Relaxed structures: Fm-3m BaF2(111) on P63mc CdS(0001)A

4 cells of BaF2(111) on 4 of CdS(0001)A, with [1-10] along [11-20]; the film is strained by −4.7% and −4.7% in the plane and +4.5% along its normal. The learned potential PET-MAD placed the film on the substrate, for up to three pairs of terminations. DFT then relaxed up to 6 Å on each side of the interface, with the rest of the substrate held and the rest of the film rigid, and the same atoms of each slab alone.

The interface (24 Ba, 28 Cd, 48 F and 28 S atoms), relaxed in r2SCAN+rVV10:
128
Lattice="8.2985 0 0 -4.1492 7.1867 0 0 0 60.48" pbc="T T F"
Cd -0.046 2.396 7.916
S 4.141 4.8 8.862
S 1.917 1.288 9.215
S 6.326 1.283 9.207
S -0.015 4.651 9.208
Cd 4.116 2.537 9.878
Cd 2.183 5.931 9.88
Cd -2.21 5.95 9.888
Cd -0.032 2.422 10.617
S 4.149 2.393 12.488
S -2.072 5.99 12.494
S 2.071 5.99 12.491
S 0.004 2.391 12.988
Cd 2.075 1.198 13.412
Cd 6.224 1.198 13.412
Cd 0 4.791 13.412
Cd 4.149 4.791 13.412
S 2.075 1.198 15.953
S 6.224 1.198 15.953
S 0 4.791 15.953
S 4.149 4.791 15.953
Cd 0 2.396 16.792
Cd 4.149 2.396 16.792
Cd -2.075 5.989 16.792
Cd 2.075 5.989 16.792
S 0 2.396 19.333
S 4.149 2.396 19.333
S -2.075 5.989 19.333
S 2.075 5.989 19.333
Cd 2.075 1.198 20.173
Cd 6.224 1.198 20.173
Cd 0 4.791 20.173
Cd 4.149 4.791 20.173
S 2.075 1.198 22.713
S 6.224 1.198 22.713
S 0 4.791 22.713
S 4.149 4.791 22.713
Cd 0 2.396 23.553
Cd 4.149 2.396 23.553
Cd -2.075 5.989 23.553
Cd 2.075 5.989 23.553
S 2.067 5.993 26.044
S -0.028 2.412 26.1
S 4.166 2.414 26.1
S -2.082 5.967 26.1
Cd 2.068 1.203 26.848
Cd 6.216 1.151 26.973
Cd 0.035 4.822 26.971
Cd 4.094 4.824 26.974
S 2.076 1.203 29.423
S 6.226 0.983 29.495
S 0.19 4.905 29.493
S 3.948 4.913 29.495
Cd -0.123 2.472 29.653
Cd 4.277 2.478 29.653
Cd -2.078 5.846 29.653
F -0.005 2.406 32.018
F 4.144 2.407 32.018
F -2.08 6 32.017
F 2.068 6.001 32.299
Ba 2.07 1.209 33.018
Ba 6.219 1.192 33.015
Ba 0.01 4.811 33.014
Ba 4.127 4.812 33.013
F 0.025 0.029 34.029
F 4.114 0.029 34.029
F -2.081 3.606 34.017
F 2.069 3.57 34.028
F 2.069 1.21 35.711
F 6.218 1.207 35.703
F -0.003 4.805 35.703
F 4.14 4.805 35.703
Ba -0.005 0.013 36.731
Ba 4.143 0.012 36.731
Ba -2.081 3.606 36.722
Ba 2.069 3.605 36.731
F -0.006 2.408 37.732
F 4.143 2.408 37.732
F -2.08 6.001 37.732
F 2.069 6.001 37.732
F -0.006 0.012 39.442
F 4.144 0.012 39.442
F -2.08 3.606 39.442
F 2.069 3.606 39.442
Ba -0.006 2.408 40.443
Ba 4.143 2.408 40.443
Ba -2.081 6.001 40.443
Ba 2.069 6.001 40.443
F 2.069 1.21 41.443
F 6.218 1.21 41.443
F -0.006 4.803 41.443
F 4.143 4.803 41.443
F -0.006 2.408 43.154
F 4.144 2.408 43.154
F -2.08 6.001 43.154
F 2.069 6.001 43.154
Ba 2.069 1.21 44.155
Ba 6.218 1.21 44.155
Ba -0.006 4.803 44.155
Ba 4.143 4.803 44.155
F -0.006 0.012 45.155
F 4.143 0.012 45.155
F -2.08 3.606 45.155
F 2.069 3.606 45.155
F 2.069 1.21 46.865
F 6.218 1.21 46.865
F -0.006 4.803 46.865
F 4.144 4.803 46.865
Ba 4.138 0.011 47.874
Ba 8.287 0.011 47.874
Ba 2.063 3.605 47.874
Ba 6.212 3.605 47.874
F -0.005 2.409 48.888
F 4.144 2.409 48.888
F -2.08 6.002 48.888
F 2.069 6.002 48.888
F 4.143 0.008 50.567
F 8.292 0.008 50.567
F 2.068 3.601 50.567
F 6.217 3.601 50.567
Ba -0.008 2.401 51.586
Ba 4.141 2.401 51.586
Ba -2.083 5.994 51.586
Ba 2.066 5.994 51.586
F 2.069 1.207 52.556
F 6.218 1.207 52.556
F -0.006 4.8 52.556
F 4.143 4.8 52.556

The strained slab of Fm-3m BaF2(111) alone (24 Ba and 48 F atoms), relaxed in r2SCAN+rVV10:
72
Lattice="8.2985 0 0 -4.1492 7.1867 0 0 0 33.6" pbc="T T F"
F -0.008 2.408 6.546
F 4.142 2.407 6.546
F -2.08 6.003 6.544
F 2.068 6.001 6.542
Ba 2.065 1.21 7.519
Ba 6.215 1.209 7.516
Ba -0.008 4.803 7.514
Ba 4.142 4.804 7.51
F -0.007 0.011 8.534
F 4.142 0.011 8.537
F -2.081 3.605 8.531
F 2.07 3.608 8.533
F 2.067 1.214 10.212
F 6.217 1.211 10.213
F -0.007 4.804 10.214
F 4.145 4.806 10.211
Ba -0.007 0.013 11.225
Ba 4.141 0.013 11.227
Ba -2.081 3.607 11.223
Ba 2.069 3.608 11.224
F -0.006 2.411 12.234
F 4.144 2.411 12.234
F -2.08 6.004 12.234
F 2.069 6.004 12.234
F -0.006 0.015 13.944
F 4.144 0.015 13.944
F -2.08 3.609 13.944
F 2.069 3.609 13.944
Ba -0.006 2.411 14.945
Ba 4.143 2.411 14.945
Ba -2.08 6.004 14.945
Ba 2.069 6.004 14.945
F 2.069 1.213 15.946
F 6.218 1.213 15.946
F -0.006 4.807 15.946
F 4.144 4.807 15.946
F -0.005 2.411 17.656
F 4.144 2.411 17.656
F -2.08 6.004 17.656
F 2.069 6.004 17.656
Ba 2.069 1.213 18.657
Ba 6.218 1.213 18.657
Ba -0.006 4.806 18.657
Ba 4.143 4.806 18.657
F -0.006 0.015 19.657
F 4.144 0.015 19.657
F -2.08 3.609 19.657
F 2.069 3.609 19.657
F 2.069 1.213 21.367
F 6.218 1.213 21.367
F -0.005 4.806 21.367
F 4.144 4.806 21.367
Ba 4.138 0.015 22.377
Ba 8.287 0.015 22.377
Ba 2.063 3.608 22.377
Ba 6.212 3.608 22.377
F -0.005 2.412 23.39
F 4.144 2.412 23.39
F -2.08 6.005 23.39
F 2.069 6.005 23.39
F -0.006 0.011 25.069
F 4.143 0.011 25.069
F -2.081 3.604 25.069
F 2.068 3.604 25.069
Ba -0.008 2.404 26.089
Ba 4.141 2.404 26.089
Ba -2.083 5.997 26.089
Ba 2.066 5.997 26.089
F 2.069 1.21 27.058
F 6.218 1.21 27.058
F -0.006 4.803 27.058
F 4.144 4.803 27.058

The interface (24 Ba, 28 Cd, 48 F and 28 S atoms), relaxed in r2SCAN+rVV10:
128
Lattice="8.2985 0 0 -4.1492 7.1867 0 0 0 57.6" pbc="T T F"
S 2.058 1.144 6.654
S -0.062 4.819 6.656
S 4.183 4.824 6.658
Cd 0.375 2.621 7.638
Cd 3.745 2.622 7.634
Cd 2.059 5.546 7.634
Cd -2.087 5.992 7.615
S -0.014 2.397 10.129
S 4.146 2.396 10.126
S 2.067 5.999 10.125
S -2.083 5.993 10.18
Cd 2.066 1.191 10.961
Cd 6.214 1.201 10.961
Cd -0.017 4.802 10.961
Cd 4.15 4.799 10.961
S 2.075 1.198 13.502
S 6.224 1.198 13.502
S 0 4.791 13.502
S 4.149 4.791 13.502
Cd 0 2.396 14.342
Cd 4.149 2.396 14.342
Cd -2.075 5.989 14.342
Cd 2.075 5.989 14.342
S 0 2.396 16.883
S 4.149 2.396 16.883
S -2.075 5.989 16.883
S 2.075 5.989 16.883
Cd 2.075 1.198 17.722
Cd 6.224 1.198 17.722
Cd 0 4.791 17.722
Cd 4.149 4.791 17.722
S 2.075 1.198 20.263
S 6.224 1.198 20.263
S 0 4.791 20.263
S 4.149 4.791 20.263
Cd 0 2.396 21.103
Cd 4.149 2.396 21.103
Cd -2.075 5.989 21.103
Cd 2.075 5.989 21.103
S 0 2.396 23.643
S 4.149 2.396 23.643
S -2.075 5.989 23.643
S 2.075 5.989 23.643
Cd 6.222 1.196 24.409
Cd 0.001 4.794 24.41
Cd 4.146 4.793 24.406
Cd 2.072 1.199 24.669
S 6.221 1.135 26.921
S 0.047 4.817 26.921
S 4.098 4.815 26.916
S 2.07 1.195 27.305
Cd 2.075 5.983 27.625
Cd -0.127 2.463 27.934
Cd 4.271 2.462 27.931
Cd -2.077 5.842 27.931
S 6.22 3.588 29.274
F 2.07 5.984 30.027
F 0.261 2.236 30.361
F 3.877 2.238 30.36
F -2.081 6.293 30.358
Ba 6.218 1.233 31.309
Ba -0.04 4.766 31.309
Ba 4.178 4.766 31.308
Ba 2.069 1.193 31.678
F 2.069 3.702 32.407
F 0.092 7.125 32.407
F 4.046 7.125 32.408
F 6.218 3.589 32.481
F 6.216 1.201 34.087
F -0.014 4.782 34.088
F 4.149 4.782 34.087
F 2.067 1.193 34.25
Ba 2.067 3.617 35.14
Ba 6.216 3.588 35.129
Ba 0.017 7.167 35.14
Ba 4.117 7.167 35.139
F -0.008 2.39 36.145
F 4.141 2.39 36.145
F -2.082 5.984 36.145
F 2.067 5.984 36.145
F 2.067 3.588 37.855
F 6.216 3.588 37.855
F -0.008 7.182 37.855
F 4.142 7.182 37.855
Ba -0.008 2.39 38.856
Ba 4.141 2.39 38.856
Ba -2.083 5.984 38.856
Ba 2.067 5.984 38.856
F 2.067 1.193 39.857
F 6.216 1.193 39.857
F -0.008 4.786 39.857
F 4.141 4.786 39.857
F -0.008 2.39 41.567
F 4.142 2.39 41.567
F -2.082 5.984 41.567
F 2.067 5.984 41.567
Ba 2.067 1.193 42.568
Ba 6.216 1.193 42.568
Ba -0.008 4.786 42.568
Ba 4.141 4.786 42.568
F 2.067 3.588 43.568
F 6.216 3.588 43.568
F -0.008 7.182 43.568
F 4.141 7.182 43.568
F 2.067 1.193 45.279
F 6.216 1.193 45.279
F -0.007 4.786 45.279
F 4.142 4.786 45.279
Ba 2.061 3.588 46.288
Ba 6.21 3.588 46.288
Ba -0.013 7.181 46.288
Ba 4.136 7.181 46.288
F -0.007 2.392 47.301
F 4.142 2.392 47.301
F -2.082 5.985 47.301
F 2.067 5.985 47.301
F 2.066 3.584 48.98
F 6.215 3.584 48.98
F -0.009 7.177 48.98
F 4.141 7.177 48.98
Ba -0.01 2.383 50
Ba 4.139 2.383 50
Ba -2.085 5.977 50
Ba 2.064 5.977 50
F 2.067 1.189 50.969
F 6.216 1.189 50.969
F -0.008 4.783 50.969
F 4.142 4.783 50.969
